Relaxed point defects in Cu2CdGeTe4 (I-42m)

Each is one defect in a periodic cell, named by the atoms that it adds and removes. Nearby atoms may have rearranged, and its site needn't be the most stable one. Unless it was free, the lattice is the bulk crystal's, which may come from another functional.

One interstitial As atom (AsCd6Cu12Ge6Te24, charge -3), loosely relaxed in r2SCAN+rVV10:
49
Lattice="3.0755 -9.2264 -5.957 3.0755 9.2264 -5.957 9.2264 -3.0755 5.957" pbc="T T T"
Cu 9.197 0.04 -8.83
Cu 6.146 3.066 -8.838
Cu 6.317 -3.057 -8.612
Te 4.729 4.862 -7.684
Te 10.886 -1.432 -7.602
Te 7.715 -4.859 -7.506
Te 4.832 -1.374 -7.46
Te 7.565 1.454 -7.464
Cd 9.502 -3.313 -6.07
Cd 3.162 -3.038 -5.988
Ge 12.297 0.019 -5.887
Ge 6.144 -6.15 -5.824
Cd 15.195 -3.258 -5.763
Cd 9.162 2.996 -5.787
Ge 6.107 0.112 -5.553
Te 7.726 -1.902 -4.553
Te 4.123 1.795 -4.585
Te 7.515 4.8 -4.344
Te 7.612 -7.551 -4.176
Te 4.668 -4.67 -4.218
Te 13.723 -1.438 -4.209
Te 10.879 1.428 -4.177
Te 4.719 7.591 -4.207
Te 10.855 -4.689 -4.135
Cu 5.871 3.131 -3.394
Cu 9.118 -0.287 -3.24
Cu 6.16 -3.052 -2.888
Cu 3.09 0.137 -2.928
Cu 9.122 -6.013 -2.78
Cu 12.378 -3.127 -2.838
Te 7.43 1.428 -2.319
Te 10.601 -1.672 -1.723
Te 10.58 4.581 -1.677
Te 10.668 -7.755 -1.582
Te 4.676 -1.397 -1.607
Te 7.649 -4.517 -1.404
Te 1.581 1.44 -1.314
Ge 9.724 2.086 -1.064
Cd 11.883 0.445 -0.324
Ge 3.113 -2.896 -0.072
Ge 9.254 -3.037 0.048
Cd 6.386 0.346 0.061
As 8.578 2.139 1.129
Te 10.79 -4.457 1.615
Te 7.827 -1.556 1.667
Te 10.894 1.464 2.132
Cu 9.247 -5.938 2.918
Cu 6.139 -3.008 2.874
Cu 9.262 -0.185 3.283

One interstitial As atom (AsCd6Cu12Ge6Te24, charge -1), loosely relaxed in r2SCAN+rVV10:
49
Lattice="3.0755 -9.2264 -5.957 3.0755 9.2264 -5.957 9.2264 -3.0755 5.957" pbc="T T T"
Cu 6.201 -3.13 -8.94
Te 4.283 4.954 -7.8
Te 10.813 -1.522 -7.674
Te 7.659 -4.774 -7.628
Te 4.819 -1.432 -7.646
Te 6.725 2.816 -7.345
As 8.297 0.792 -7.055
Ge 6.106 -6.132 -6.013
Ge 12.238 -0.025 -6.014
Cd 3.293 2.943 -6.003
Ge 6.043 6.007 -6.009
Cd 9.274 -3.156 -5.946
Ge 6.426 -0.221 -5.884
Cd 9.231 3.043 -5.726
Te 4.705 -4.531 -4.506
Te 13.761 -1.411 -4.404
Te 4.681 7.578 -4.368
Te 7.523 -7.572 -4.319
Te 10.931 -4.763 -4.298
Te 4.863 1.299 -4.303
Te 10.927 1.395 -4.178
Te 7.583 4.765 -4.182
Te 7.682 -1.717 -4.128
Cu 2.669 -5.593 -3.513
Cu 6.112 -9.288 -3.076
Cu 9.226 -6.175 -3.012
Cu 12.409 -3.089 -3.024
Cu 3.15 -0.061 -3.006
Cu 6.228 2.99 -2.957
Cu 9.253 -0.105 -2.935
Cu 6.132 -3.239 -2.818
Te 10.669 -7.826 -1.703
Te 10.771 -1.692 -1.654
Te 1.664 1.582 -1.714
Te 4.495 -1.728 -1.606
Te 7.802 1.522 -1.619
Te 10.561 4.643 -1.571
Te 7.766 -4.682 -1.545
Cd 12.251 -6.053 -0.184
Ge 9.205 -3.056 -0.069
Cd 0.049 0.021 -0.014
Cd 6.05 -0.021 0.011
Ge 9.267 2.982 0.013
Te 10.686 -4.454 1.55
Te 7.803 -1.582 1.6
Te 10.801 1.545 1.587
Cu 8.97 -5.782 2.801
Cu 6.19 -2.989 2.924
Cu 9.294 0.004 2.948

One interstitial As atom (AsCd6Cu12Ge6Te24, charge +1), loosely relaxed in r2SCAN+rVV10:
49
Lattice="3.0755 -9.2264 -5.957 3.0755 9.2264 -5.957 9.2264 -3.0755 5.957" pbc="T T T"
Cu 6.094 -3.101 -8.985
Cu 9.223 -0.018 -8.834
Te 7.535 -4.746 -7.666
Te 4.713 -1.47 -7.622
Te 7.627 1.5 -7.573
Te 4.749 4.762 -7.524
Te 10.73 -1.534 -7.24
Ge 6.047 -6.135 -5.979
Ge 6.144 0.004 -5.978
Cd 8.929 -3.33 -5.753
Te 7.635 -7.596 -4.4
Te 4.696 1.449 -4.351
Te 10.888 -4.713 -4.307
Te 4.678 -4.647 -4.312
Te 7.587 -1.384 -4.276
Te 13.773 -1.402 -4.262
Te 10.918 1.51 -4.288
Te 7.609 4.655 -4.299
Te 4.591 7.654 -4.296
Cu 9.268 -6.205 -3.005
Cu 6.193 -3.097 -2.987
Cu 12.348 -3.087 -2.987
Cu 3.111 -0.023 -2.988
Cu 9.324 -0.005 -3.016
Cu 6.123 3.058 -3
Cu 3.085 -6.089 -2.937
Cu 9.186 6.164 -2.876
Te 7.881 1.692 -1.771
Te 10.721 -7.8 -1.677
Te 7.826 -4.562 -1.692
Te 4.581 -1.624 -1.671
Te 10.718 -1.645 -1.675
Te 1.61 1.602 -1.713
Te 10.728 4.583 -1.627
Cd 6.284 0.102 -0.225
Cd 12.297 -12.197 -0.001
Cd 12.313 -6.166 -0.029
Cd 6.222 -6.12 -0.003
Ge 9.321 -3.152 -0.035
Cd 12.316 0.013 -0.05
Ge 9.246 3.109 -0.03
Ge 9.317 -9.131 0.063
Ge 3.128 -2.963 0.09
Te 7.803 -1.651 1.533
Te 10.754 -4.568 1.629
Te 10.643 1.606 1.586
As 4.95 -1.188 2.026
Cu 9.21 -0.034 2.914
Cu 9.294 -6.113 3.03

One interstitial As atom (AsCd6Cu12Ge6Te24, charge +3), loosely relaxed in r2SCAN+rVV10:
49
Lattice="3.0755 -9.2264 -5.957 3.0755 9.2264 -5.957 9.2264 -3.0755 5.957" pbc="T T T"
Cu 6.223 -2.961 -8.953
Cu 9.223 -0.083 -8.955
As 7.797 -1.62 -7.714
Te 10.955 -1.514 -7.587
Te 4.627 -1.381 -7.567
Te 7.572 1.506 -7.587
Te 4.708 4.65 -7.619
Te 7.633 -4.749 -7.539
Ge 6.092 -6.185 -5.897
Cd 3.058 -3.099 -5.895
Ge 6.054 0.116 -5.886
Cd 3.06 3.106 -5.923
Cd 9.373 -3.182 -5.829
Te 4.699 7.672 -4.63
Te 7.595 -7.621 -4.261
Te 4.723 -4.681 -4.272
Te 7.584 -1.391 -4.34
Te 13.677 -1.421 -4.308
Te 10.835 1.471 -4.273
Te 7.635 4.709 -4.292
Te 10.872 -4.793 -4.193
Te 4.651 1.526 -4.214
Cu 3.058 -6.161 -3.051
Cu 6.181 -3.01 -2.994
Cu 12.238 -3.035 -2.975
Cu 3.037 0.005 -2.968
Cu 9.209 0.002 -2.966
Cu 6.221 3.084 -2.962
Cu 9.15 -6.172 -2.883
Te 4.551 -1.578 -1.666
Te 1.622 1.658 -1.662
Te 10.684 4.491 -1.67
Te 10.675 -7.751 -1.611
Te 7.758 -4.468 -1.637
Te 10.675 -1.598 -1.599
Te 7.768 1.609 -1.595
Cd 12.106 -12.118 -0.154
Ge 3.195 -3.176 -0.106
Ge 9.21 -9.143 0.028
Cd 6.226 -6.119 0.022
Ge 9.222 -3.055 0.022
Cd 6.154 -0.019 0.047
Ge 9.237 3.087 0.017
Te 10.674 -4.508 1.646
Te 7.854 -1.546 1.678
Te 10.728 1.702 1.679
Cu 6.251 -3.088 2.894
Cu 9.273 -6.164 2.971
Cu 9.274 0.1 3.027

One interstitial As atom (AsCd6Cu12Ge6Te24, charge -2, atomic moments summing to 0.7 μB), relaxed in r2SCAN+rVV10:
49
Lattice="3.0755 -9.2264 -5.957 3.0755 9.2264 -5.957 9.2264 -3.0755 5.957" pbc="T T T"
Cu 6.478 -2.922 -8.782
Te 4.768 4.737 -7.712
Te 4.811 -1.452 -7.576
Te 10.91 -1.414 -7.502
Te 7.644 1.459 -7.527
Te 7.749 -4.62 -7.412
Ge 6.153 -6.187 -6.01
Ge 6.207 -0.023 -5.873
Cd 9.376 -2.981 -5.744
Cd 9.226 2.997 -5.741
Te 4.502 1.39 -4.466
Te 4.716 -4.709 -4.4
Te 13.783 -1.397 -4.364
Te 7.506 4.827 -4.409
Te 4.778 7.789 -4.357
Te 7.584 -7.521 -4.282
Te 10.967 -4.733 -4.249
Te 7.666 -1.397 -4.131
Te 10.611 1.233 -4.043
Cu 5.667 3.358 -3.431
Cu 2.971 -0.157 -3.081
Cu 3.154 -6.183 -3.012
Cu 9.304 -6.163 -2.957
Cu 6.233 -3.179 -3.002
Cu 12.468 -3.082 -3.002
Cu 12.163 2.978 -2.993
Cu 6.243 -9.188 -2.887
Cu 9.132 6.049 -2.84
Cu 9.013 0.056 -2.125
Te 7.529 2.106 -2.135
Te 10.805 -7.974 -1.965
Te 4.592 -1.611 -1.752
Te 1.61 1.584 -1.766
Te 7.75 -4.688 -1.578
Te 10.712 -1.785 -1.649
Te 10.616 4.41 -1.542
Cd 5.884 0.433 -0.367
Cd 12.336 -6.351 -0.279
Cd 12.315 0.063 -0.179
Ge 3.045 -2.927 -0.097
Ge 9.25 -8.985 0.04
Ge 9.328 -3.31 0.023
Ge 9.143 2.755 0.095
As 8.37 0.303 0.295
Te 10.746 -4.87 1.528
Te 11.181 1.763 1.712
Te 8.046 -2.047 1.9
Cu 9.501 0.012 2.507
Cd 9.151 -3.072 5.871

One interstitial As atom (AsCd6Cu12Ge6Te24, atomic moments summing to 0.7 μB), loosely relaxed in r2SCAN+rVV10:
49
Lattice="3.0755 -9.2264 -5.957 3.0755 9.2264 -5.957 9.2264 -3.0755 5.957" pbc="T T T"
Cu 6.163 -3.101 -8.852
Te 10.751 -1.504 -7.698
Te 4.702 -1.426 -7.616
Te 4.696 4.627 -7.617
Te 7.525 -4.762 -7.489
Te 7.748 1.506 -7.254
Cd 9.179 -3.065 -5.981
Cd 15.167 -3.13 -5.983
Ge 12.106 0.045 -5.979
Ge 6.059 -0.028 -5.864
Cd 3.069 3.104 -5.9
Ge 6.166 6.011 -5.928
Ge 6.096 -6.235 -5.782
Te 13.65 -1.308 -4.367
Te 4.673 7.491 -4.396
Te 7.788 -7.573 -4.25
Te 10.912 -4.597 -4.344
Te 4.758 -4.533 -4.26
Te 7.625 -1.41 -4.285
Te 7.589 4.601 -4.253
Te 4.653 1.451 -4.222
Te 10.791 1.508 -4.233
As 4.273 -8.01 -3.899
Cu 6.141 -9.242 -3.033
Cu 9.395 -6.09 -2.977
Cu 12.353 -3.011 -2.963
Cu 9.184 6.106 -2.989
Cu 3.171 -6.135 -2.911
Cu 6.227 -3.003 -2.877
Cu 3.065 -0.025 -2.886
Cu 9.218 0.002 -2.886
Cu 6.097 3.066 -2.863
Te 7.904 -4.477 -1.685
Te 10.62 4.447 -1.653
Te 10.675 -7.78 -1.582
Te 4.528 -1.658 -1.551
Te 10.708 -1.609 -1.609
Te 1.61 1.572 -1.561
Te 7.741 1.6 -1.587
Cd 12.299 -6.122 0.003
Ge 9.27 -3.046 0.053
Cd 6.193 -0.055 0.058
Ge 9.197 3.039 0.051
Cd 6.41 -5.886 0.154
Te 10.7 -4.528 1.683
Te 7.791 -1.659 1.717
Te 10.657 1.619 1.716
Cu 9.264 -6.154 3.008
Cu 9.232 -0.034 3.07

One interstitial As atom (AsCd6Cu12Ge6Te24, charge +2, atomic moments summing to 0.6 μB), loosely relaxed in r2SCAN+rVV10:
49
Lattice="3.0755 -9.2264 -5.957 3.0755 9.2264 -5.957 9.2264 -3.0755 5.957" pbc="T T T"
Cu 6.201 -3.003 -8.961
Cu 9.212 -0.009 -8.878
As 7.879 -1.717 -7.806
Te 4.614 -1.413 -7.601
Te 7.595 1.591 -7.56
Te 4.691 4.704 -7.597
Te 7.575 -4.819 -7.533
Te 10.947 -1.468 -7.515
Ge 6.135 0.041 -5.971
Ge 6.06 -6.234 -5.892
Cd 9.334 -3.236 -5.854
Cd 3.065 -3.063 -5.891
Cd 3.098 3.062 -5.948
Te 4.691 7.721 -4.598
Te 7.619 -1.434 -4.353
Te 7.599 -7.628 -4.258
Te 4.723 -4.673 -4.284
Te 13.689 -1.394 -4.266
Te 4.712 1.471 -4.286
Te 10.855 1.497 -4.269
Te 7.612 4.742 -4.258
Te 10.886 -4.796 -4.219
Cu 3.056 -6.104 -3.013
Cu 6.197 -3.03 -2.981
Cu 12.236 -3.037 -2.967
Cu 3.072 0.017 -2.99
Cu 9.208 0.017 -2.997
Cu 6.19 3.081 -2.965
Cu 9.175 -6.172 -2.894
Te 4.553 -1.593 -1.674
Te 1.596 1.602 -1.661
Te 10.639 4.503 -1.663
Te 10.713 -7.735 -1.611
Te 7.777 -4.481 -1.628
Te 10.659 -1.587 -1.624
Te 7.763 1.607 -1.619
Cd 12.049 -12.113 -0.141
Ge 3.18 -3.142 -0.074
Ge 9.253 -9.117 0.043
Ge 9.226 -3.04 0.018
Cd 6.15 -0.015 0.025
Ge 9.231 3.055 0.012
Cd 6.209 -6.072 0.063
Te 10.667 -4.492 1.655
Te 7.827 -1.559 1.666
Te 10.737 1.654 1.652
Cu 6.2 -3.03 2.948
Cu 9.256 -6.124 3.002
Cu 9.267 0.07 3.014
